Relaxed surfaces of CsN8Hf2Y3Zr2 (R-3m)

Miller indices refer to the conventional cell with roughly a = 3.3 Å, c = 69.6 Å. A slab's termination, or an adsorbate's site, needn't be the most stable one. Unless it was free, the lattice is the bulk crystal's, which may come from another functional.

A (0001) slab (2 Cs, 4 Hf, 16 N, 6 Y and 4 Zr atoms), relaxed in r2SCAN+rVV10 with the first 22 atoms held:
32
Lattice="3.3247 0 0 0 5.7585 0 0 0 39.7979" pbc="T T F"
N 0 0 13
N 1.662 2.879 13
Y 0 1.92 14.407
Y 1.662 4.799 14.407
N 1.662 0.96 15.885
N 0 3.839 15.885
Zr 0 0 17.166
Zr 1.662 2.879 17.166
N 0 1.92 18.426
N 1.662 4.799 18.426
Y 1.662 0.96 19.899
Y 0 3.839 19.899
N 0 0 21.372
N 1.662 2.879 21.372
Zr 0 1.92 22.632
Zr 1.662 4.799 22.632
N 1.662 0.96 23.913
N 0 3.839 23.913
Y 0 0 25.391
Y 1.662 2.879 25.391
N 0 1.92 26.797
N 1.662 4.799 26.797
Cs 0 0.089 8.389
N 0 1.897 10.696
N 1.662 4.822 10.654
Hf 0 3.825 11.53
Hf 1.662 0.974 11.604
Hf 1.662 0.946 28.194
Hf 0 3.854 28.267
N 0 0.023 29.102
N 1.662 2.856 29.144
Cs 0 1.831 31.409

A (1 0 -1 10) slab (4 Cs, 8 Hf, 32 N, 12 Y and 8 Zr atoms), relaxed in r2SCAN+rVV10 with the first 30 atoms held:
64
Lattice="3.3247 0 0 0 25.3083 0 0 0 29.8002" pbc="T T F"
N 1.662 2.389 12.426
N 0 14.306 12.728
Zr 0 3.938 12.828
Hf 1.662 15.976 13.081
N 1.662 5.468 13.238
N 0 22.501 13.518
Y 0 7.195 13.568
N 0 17.197 13.618
Cs 1.662 19.849 13.568
N 1.662 8.921 13.898
Hf 1.662 23.722 14.055
Zr 0 10.451 14.308
N 0 0.083 14.408
N 1.662 12.001 14.71
Y 1.662 1.749 14.763
Y 0 13.732 15.038
N 0 3.481 15.09
N 1.662 15.398 15.392
Zr 1.662 5.03 15.492
Hf 0 17.068 15.745
N 0 6.56 15.903
Y 1.662 8.287 16.232
Cs 0 20.941 16.232
N 1.662 23.593 16.183
N 1.662 18.289 16.282
N 0 10.013 16.562
Hf 0 24.813 16.719
Zr 1.662 11.543 16.972
N 1.662 1.175 17.072
N 0 13.093 17.374
N 0 20.661 8.3
Hf 1.662 21.686 8.79
N 0 23.429 9.221
Y 1.662 24.914 9.445
N 0 1.432 9.885
Cs 0 18.657 9.978
Zr 1.662 2.844 10.339
N 0 4.402 10.582
Y 1.662 6.1 10.941
N 1.662 21.425 10.882
N 0 7.86 11.294
Hf 0 22.621 11.373
Zr 1.662 9.34 11.803
N 1.662 24.349 11.761
N 0 10.877 12.044
Y 0 0.621 12.127
Y 1.662 12.617 12.39
Y 0 2.864 17.411
Y 1.662 14.86 17.673
N 1.662 4.604 17.756
Zr 0 6.141 17.998
N 0 16.441 18.039
Hf 1.662 18.168 18.427
N 1.662 7.621 18.506
Y 0 9.381 18.86
N 0 19.365 18.918
N 1.662 11.079 19.218
Zr 0 12.637 19.461
Cs 1.662 22.132 19.823
N 1.662 14.05 19.915
Y 0 15.876 20.356
N 1.662 17.361 20.579
Hf 0 19.103 21.01
N 1.662 20.129 21.5

A (1 0 -1 10) slab (4 Cs, 8 Hf, 32 N, 12 Y and 8 Zr atoms), relaxed in r2SCAN+rVV10 with the first 24 atoms held:
64
Lattice="3.3247 0 0 0 25.3083 0 0 0 26.7619" pbc="T T F"
Hf 1.662 20.344 11.562
N 1.662 9.836 11.719
N 0 1.56 11.999
Y 0 11.562 12.049
Cs 1.662 24.216 12.049
N 0 21.565 12.098
N 1.662 13.289 12.378
Hf 1.662 2.781 12.536
Zr 0 14.819 12.789
N 0 4.451 12.889
Y 1.662 6.117 13.243
N 1.662 16.368 13.191
Y 0 18.1 13.518
N 0 7.848 13.571
N 1.662 19.765 13.873
Zr 1.662 9.398 13.973
Hf 0 21.436 14.226
N 0 10.928 14.383
Cs 0 0 14.713
N 1.662 2.652 14.663
Y 1.662 12.654 14.713
N 1.662 22.656 14.763
N 0 14.381 15.043
Hf 0 3.873 15.2
Y 0 15.999 8.165
N 0 6.086 8.47
N 1.662 17.508 8.577
Cs 0 23.389 8.613
Zr 1.662 7.199 8.771
N 0 8.918 9.191
Hf 0 19.137 9.156
Y 1.662 10.486 9.373
N 1.662 20.348 9.404
N 1.662 0.458 9.492
N 0 12.194 9.813
Hf 0 1.598 9.965
Zr 1.662 13.671 10.186
N 1.662 3.333 10.323
Y 0 4.843 10.376
N 0 15.256 10.46
N 1.662 6.85 10.922
Y 1.662 16.877 10.884
N 0 18.644 11.164
Zr 0 8.322 11.337
Zr 1.662 15.895 15.425
N 1.662 5.573 15.598
N 0 17.366 15.84
Y 0 7.34 15.878
N 1.662 8.96 16.302
Y 1.662 19.374 16.386
N 0 20.883 16.439
Zr 0 10.545 16.576
Hf 1.662 22.618 16.797
N 1.662 12.022 16.949
N 0 23.759 17.27
N 0 3.869 17.358
Y 0 13.73 17.389
Hf 1.662 5.079 17.606
N 1.662 15.299 17.571
Zr 0 17.017 17.991
Cs 1.662 0.828 18.149
N 0 6.708 18.184
N 1.662 18.13 18.292
Y 1.662 8.218 18.597

A (10-17) slab (4 Cs, 8 Hf, 32 N, 12 Y and 8 Zr atoms), relaxed in r2SCAN+rVV10 with the first 29 atoms held:
64
Lattice="3.3247 0 0 -1.6623 24.3625 0 0 0 29.7368" pbc="T T F"
N 0 11.082 12.617
Hf 0 18.184 12.577
Y 0 3.859 12.693
N 1.662 5.544 13.208
Zr 1.662 12.558 13.192
N 1.662 19.339 13.244
Cs 0 21.981 13.485
N 0 0.259 13.725
Zr 0 7.04 13.777
N 0 14.055 13.761
Y 1.662 15.74 14.276
Hf 1.662 1.414 14.392
N 1.662 8.516 14.352
N 0 17.357 14.811
N 0 3.036 14.926
Y 0 10.196 14.868
Hf 1.662 18.978 15.344
N 1.662 11.876 15.385
Y 1.662 4.653 15.46
N 0 6.338 15.975
Zr 0 13.352 15.96
N 0 20.133 16.012
Cs 1.662 22.775 16.252
N 1.662 1.053 16.493
Zr 1.662 7.834 16.545
N 1.662 14.849 16.529
Y 0 16.534 17.044
N 0 9.31 17.12
Hf 0 2.208 17.16
N 1.662 23.307 8.366
Hf 0 24.288 8.951
Y 0 8.765 9.366
N 0 1.614 9.542
Cs 1.662 21.163 9.818
Y 1.662 3.065 9.911
N 1.662 10.316 9.93
N 0 4.827 10.567
Zr 0 11.765 10.612
N 1.662 13.267 10.994
N 0 23.828 11.001
Zr 1.662 6.19 11.056
N 0 7.758 11.528
Y 0 14.929 11.523
Hf 0 0.614 11.616
N 1.662 16.655 12.029
Y 1.662 9.348 12.137
N 1.662 2.29 12.171
N 1.662 18.099 17.568
N 1.662 3.734 17.681
Y 1.662 11.054 17.809
N 0 12.745 18.111
Hf 0 19.777 18.124
Y 0 5.425 18.22
N 1.662 6.996 18.612
Zr 1.662 14.206 18.573
N 1.662 20.922 18.74
Zr 0 8.637 19.213
N 0 15.552 19.177
N 1.662 9.744 19.616
Y 1.662 17.319 19.813
Cs 0 23.587 19.936
N 0 18.769 20.194
Hf 1.662 20.456 20.79
N 0 21.433 21.38

A (10-14) slab (4 Cs, 8 Hf, 32 N, 12 Y and 8 Zr atoms), relaxed in r2SCAN+rVV10 with the first 28 atoms held:
64
Lattice="3.3247 0 0 0 23.7305 0 0 0 29.4925" pbc="T T F"
N 1.662 4.281 12.547
N 0 9.791 12.617
N 1.662 15.361 12.676
N 0 20.669 12.778
Y 0 5.825 13.267
Y 1.662 11.399 13.326
Cs 1.662 23.265 13.326
Y 0 16.974 13.384
N 0 2.129 13.873
N 1.662 7.438 13.975
N 0 13.008 14.034
N 1.662 18.518 14.104
Hf 1.662 3.199 14.67
Zr 0 8.858 14.715
Zr 1.662 14.407 14.778
Hf 0 20.066 14.823
N 0 4.747 15.389
N 1.662 10.257 15.458
N 0 15.826 15.518
N 1.662 21.135 15.62
Y 1.662 6.29 16.108
Cs 0 0 16.167
Y 0 11.865 16.167
Y 1.662 17.44 16.226
N 1.662 2.595 16.714
N 0 7.904 16.816
N 1.662 13.474 16.876
N 0 18.983 16.945
N 0 1.391 8.413
N 0 12.362 8.706
Hf 1.662 2.303 9.089
Zr 1.662 13.453 9.219
Cs 0 22.831 9.67
N 0 3.93 9.873
N 0 15.001 9.974
Y 1.662 5.328 10.406
Y 0 10.944 10.37
Y 1.662 16.525 10.563
N 1.662 1.623 11.079
N 1.662 12.541 11.193
N 0 7.016 11.263
N 0 18.106 11.339
Hf 0 2.706 11.81
Zr 1.662 8.308 11.933
Zr 0 13.984 11.999
Hf 1.662 19.469 12.208
Hf 0 3.795 17.285
Zr 1.662 9.28 17.493
Zr 0 14.957 17.56
Hf 1.662 20.559 17.683
N 1.662 5.159 18.154
N 1.662 16.249 18.229
N 0 10.724 18.3
N 0 21.642 18.413
Y 0 6.739 18.929
Y 1.662 12.321 19.122
Y 0 17.937 19.087
N 1.662 8.264 19.518
N 1.662 19.335 19.619
Cs 1.662 0.434 19.822
Zr 0 9.811 20.273
Hf 0 20.962 20.403
N 1.662 10.902 20.786
N 1.662 21.873 21.079

A (11-26) slab (7 Cs, 14 Hf, 56 N, 21 Y and 14 Zr atoms), relaxed in r2SCAN+rVV10 with the first 40 atoms held:
112
Lattice="5.7585 0 0 1.9195 23.6527 0 0 0 27.789" pbc="T T F"
N 3.839 7.151 11.887
Hf 6.718 19.587 11.974
Zr 5.759 8.42 12.067
N 2.879 20.504 12.104
N 1.92 9.667 12.244
Y 3.839 11.125 12.451
Cs 4.799 22.952 12.451
N 5.759 12.583 12.658
N 4.799 1.747 12.799
Zr 1.92 13.831 12.836
Hf 0.96 2.664 12.929
N 3.839 15.099 13.016
N 2.879 4.062 13.128
Y 5.759 16.563 13.223
Y 4.799 5.454 13.325
N 1.92 17.955 13.421
N 0.96 6.918 13.533
Hf 3.839 19.353 13.619
Zr 2.879 8.186 13.713
N 5.759 20.27 13.75
N 4.799 9.434 13.89
Y 0.96 10.892 14.097
Cs 1.92 22.718 14.097
N 2.879 12.35 14.304
N 1.92 1.513 14.445
Zr 4.799 13.597 14.481
Hf 3.839 2.43 14.575
N 6.718 14.866 14.661
N 5.759 3.828 14.773
Y 2.879 16.329 14.869
Y 1.92 5.221 14.971
N 4.799 17.722 15.067
N 3.839 6.684 15.179
Hf 6.718 19.119 15.265
Zr 5.759 7.952 15.359
N 2.879 20.036 15.396
N 1.92 9.2 15.536
Y 3.839 10.658 15.743
Cs 4.799 22.484 15.743
N 5.759 12.116 15.95
Cs 4.029 2.968 7.171
Y 3.048 17.327 8.285
N 6.122 4.757 8.359
Y 2.079 6 8.396
N 4.857 18.486 8.612
N 2.647 20.647 8.737
N 4.036 7.698 8.752
Hf 6.594 19.823 8.902
Zr 5.814 8.848 8.981
N 1.9 10.107 9.094
Y 3.821 11.639 9.125
N 5.758 13.089 9.528
N 4.926 2.216 9.644
Zr 1.772 14.285 9.698
Hf 0.855 3.269 9.839
N 3.689 15.682 9.755
N 2.89 4.626 9.883
Y 4.857 5.847 9.875
Y 5.689 16.958 9.954
N 1.038 7.392 10.119
N 1.867 18.363 10.09
Cs 2.014 23.227 10.115
Hf 3.736 19.836 10.241
Zr 2.933 8.665 10.289
N 4.808 9.954 10.48
N 5.723 20.684 10.453
Y 0.965 11.381 10.758
N 2.904 12.799 10.896
Zr 4.727 14.068 11.115
N 1.919 2.019 11.181
Hf 3.829 2.854 11.217
N 6.715 15.287 11.363
N 5.798 4.319 11.493
Y 2.868 16.826 11.6
Y 1.966 5.714 11.708
N 4.809 18.122 11.781
Zr 1.888 13.381 16.031
N 4.806 1.268 16.067
Hf 0.964 2.21 16.167
N 3.797 14.661 16.342
N 2.888 3.643 16.536
Y 5.748 16.056 16.542
Y 4.844 4.963 16.67
N 1.865 17.484 16.733
N 1.008 6.406 16.932
Hf 3.75 18.89 17.015
N 5.735 19.842 17.015
Zr 2.891 7.732 17.086
N 4.754 9.017 17.308
Y 0.92 10.429 17.442
N 2.839 11.839 17.7
N 1.915 1.125 17.838
Hf 3.89 1.924 17.766
Zr 4.673 13.179 17.943
N 6.698 14.309 17.886
Cs 1.993 22.097 17.882
N 5.799 3.311 17.968
N 4.863 17.283 18.178
N 3.958 6.283 18.313
Hf 6.592 18.575 18.268
Y 2.118 4.856 18.356
Zr 5.775 7.508 18.431
Y 3.037 15.983 18.369
N 1.858 8.735 18.686
N 2.642 19.376 18.673
Y 3.786 10.213 19.055
N 5.688 11.704 19.087
Zr 1.751 13.012 19.169
N 4.864 0.935 19.289
Hf 0.755 1.975 19.257
N 3.491 14.077 19.4
Cs 4.96 22.855 20.558

A (11-26) slab (7 Cs, 14 Hf, 56 N, 21 Y and 14 Zr atoms), relaxed in r2SCAN+rVV10 with the first 42 atoms held:
112
Lattice="5.7585 0 0 1.9195 23.6527 0 0 0 28.1944" pbc="T T F"
Hf 6.718 19.587 11.974
Zr 5.759 8.42 12.067
N 2.879 20.504 12.104
N 1.92 9.667 12.244
Y 3.839 11.125 12.451
Cs 4.799 22.952 12.451
N 5.759 12.583 12.658
N 4.799 1.747 12.799
Zr 1.92 13.831 12.836
Hf 0.96 2.664 12.929
N 3.839 15.099 13.016
N 2.879 4.062 13.128
Y 5.759 16.563 13.223
Y 4.799 5.454 13.325
N 1.92 17.955 13.421
N 0.96 6.918 13.533
Hf 3.839 19.353 13.619
Zr 2.879 8.186 13.713
N 5.759 20.27 13.75
N 4.799 9.434 13.89
Y 0.96 10.892 14.097
Cs 1.92 22.718 14.097
N 2.879 12.35 14.304
N 1.92 1.513 14.445
Zr 4.799 13.597 14.481
Hf 3.839 2.43 14.575
N 6.718 14.866 14.661
N 5.759 3.828 14.773
Y 2.879 16.329 14.869
Y 1.92 5.221 14.971
N 4.799 17.722 15.067
N 3.839 6.684 15.179
Hf 6.718 19.119 15.265
Zr 5.759 7.952 15.359
N 2.879 20.036 15.396
N 1.92 9.2 15.536
Y 3.839 10.658 15.743
Cs 4.799 22.484 15.743
N 5.759 12.116 15.95
N 4.799 1.28 16.091
Zr 1.92 13.364 16.127
Hf 0.96 2.197 16.221
Cs 4.028 2.966 7.166
N 6.135 4.762 8.358
Y 2.096 6 8.396
N 4.047 7.693 8.76
Hf 6.897 19.786 8.894
N 2.808 20.718 8.863
Zr 5.827 8.84 8.98
N 1.917 10.089 9.091
Y 3.87 11.597 9.121
N 5.793 13.05 9.512
N 4.926 2.23 9.642
Hf 0.86 3.271 9.838
Zr 1.907 14.273 9.754
N 2.9 4.632 9.891
Y 4.872 5.846 9.875
N 3.706 15.489 9.885
Y 5.575 16.921 9.868
N 1.051 7.385 10.125
N 1.831 18.427 10.213
Cs 1.963 23.257 10.158
Zr 2.942 8.661 10.294
Hf 3.786 19.851 10.405
N 5.774 20.613 10.363
N 4.812 9.95 10.5
Y 0.979 11.368 10.747
N 2.905 12.778 10.901
Zr 4.78 14.05 11.103
N 1.922 2.017 11.176
Hf 3.828 2.861 11.217
N 6.67 15.365 11.264
N 5.808 4.326 11.493
Y 2.825 16.826 11.524
N 4.78 18.116 11.647
Y 1.973 5.717 11.708
N 3.879 7.177 11.911
N 3.799 14.606 16.284
N 2.898 3.667 16.547
Y 5.705 16.066 16.486
Y 4.853 4.957 16.67
N 1.87 17.458 16.702
N 1.008 6.419 16.931
Hf 3.85 18.923 16.977
N 5.756 19.767 17.019
Zr 2.898 7.733 17.091
N 4.773 9.006 17.294
Y 0.941 10.416 17.448
N 2.866 11.833 17.695
N 1.904 1.17 17.831
Hf 3.892 1.932 17.789
Zr 4.736 13.122 17.9
N 5.847 3.356 17.982
Cs 1.876 22.179 18.036
N 6.627 14.399 18.07
Y 2.103 4.863 18.326
N 3.973 6.294 18.309
Y 2.806 15.937 18.319
N 4.778 17.152 18.303
Zr 5.771 7.51 18.441
Hf 6.818 18.512 18.356
N 2.752 19.553 18.552
N 1.885 8.733 18.683
Y 3.808 10.187 19.073
N 5.761 11.695 19.104
Zr 1.851 12.943 19.214
N 4.87 1.065 19.331
Hf 0.781 1.997 19.3
N 3.631 14.09 19.434
Y 5.582 15.783 19.798
N 1.543 17.022 19.837
Cs 3.65 18.818 21.028
